Relaxed point defects in W2Si (I4/mcm)

Each is one defect in a periodic cell, named by the atoms that it adds and removes. Nearby atoms may have rearranged, and its site needn't be the most stable one. Unless it was free, the lattice is the bulk crystal's, which may come from another functional.

Cu in place of one W atom (CuSi16W31), relaxed in r2SCAN:
48
Lattice="5.9436 -5.9436 4.8958 5.9436 5.9436 4.8958 -5.9436 5.9436 4.8958" pbc="T T T"
Si 0.019 0.014 1.225
W 2.036 -0.938 2.45
W 0.952 2.036 2.462
Si 2.988 -2.955 3.675
Si -0.001 0 3.675
Si -2.969 2.969 3.675
Si 2.984 2.986 3.674
W 4.943 -3.975 4.898
W 3.891 -0.903 4.898
W 2.02 0.955 4.898
W -0.92 2.049 4.898
W 5.004 2.033 4.898
W 0.971 3.941 4.898
W -2.015 4.989 4.898
W 3.933 5.011 4.898
Si 2.988 -2.955 6.121
Si -0.001 0 6.121
Si 5.954 -0.04 6.102
Si -2.969 2.969 6.121
Si 2.984 2.986 6.121
Si 0.017 5.954 6.122
W 7.962 -0.956 7.312
W 2.037 -0.938 7.346
W 3.954 0.979 7.345
W 0.952 2.036 7.334
W 6.896 2.031 7.346
W -0.933 3.922 7.334
W 5.005 3.921 7.345
W -1.99 6.923 7.346
W 0.952 7.975 7.345
W 5.01 -2.022 7.358
W 2.019 4.988 7.379
W 3.924 6.894 7.367
Si 0.019 0.014 8.57
Si 5.96 0.01 8.57
Si 2.934 2.98 8.589
Si 0.01 5.904 8.59
W 2.071 0.917 9.793
W 7.986 0.959 9.793
W 5.007 2.03 9.793
Cu 0.869 3.839 9.794
W 6.901 3.931 9.794
W 3.919 4.992 9.793
W 2.022 6.889 9.793
W 0.962 9.871 9.794
Si 2.934 2.98 10.997
W 5.005 3.921 12.242
W 3.924 6.894 12.22

Cu in place of one Si atom (CuSi15W32), relaxed in r2SCAN:
48
Lattice="5.9436 -5.9436 4.8958 5.9436 5.9436 4.8958 -5.9436 5.9436 4.8958" pbc="T T T"
Cu 0 0 1.224
W 2.058 -0.966 2.434
W 0.966 2.058 2.434
Si 0 0 3.616
Si -2.968 2.975 3.672
Si 2.975 2.968 3.672
W 4.977 -3.886 4.91
W 3.919 -0.946 4.892
W 2.011 0.944 4.885
W -0.944 2.011 4.885
W 4.996 2.02 4.895
W 0.946 3.919 4.892
W -2.02 4.996 4.895
W 3.886 4.977 4.91
Si 2.954 -2.954 6.12
Si 0 0 6.12
Si 5.944 0 6.12
Si -2.954 2.954 6.12
Si 2.954 2.954 6.12
Si 0 5.944 6.12
W 4.996 -2.02 7.344
W 7.968 -0.946 7.348
W 3.919 0.946 7.348
W 6.892 2.02 7.344
W -0.946 3.919 7.348
W 4.977 3.886 7.33
W 2.02 4.996 7.344
W -2.02 6.892 7.344
W 3.886 6.91 7.33
W 0.946 7.968 7.348
W 2.011 -0.944 7.354
W 0.944 2.011 7.354
Si 0 0 8.624
Si 5.944 0 8.568
Si 2.968 2.975 8.568
Si 8.912 2.968 8.568
Si 0 5.944 8.568
W 7.964 0.948 9.791
W 2.058 0.966 9.805
W 4.998 2.024 9.788
W 0.948 3.923 9.791
W 6.888 3.932 9.781
W 3.932 5 9.781
W 2.024 6.889 9.788
W 0.966 9.829 9.805
Si 2.99 2.99 11.016
W 5 3.932 12.25
W 3.932 6.888 12.25
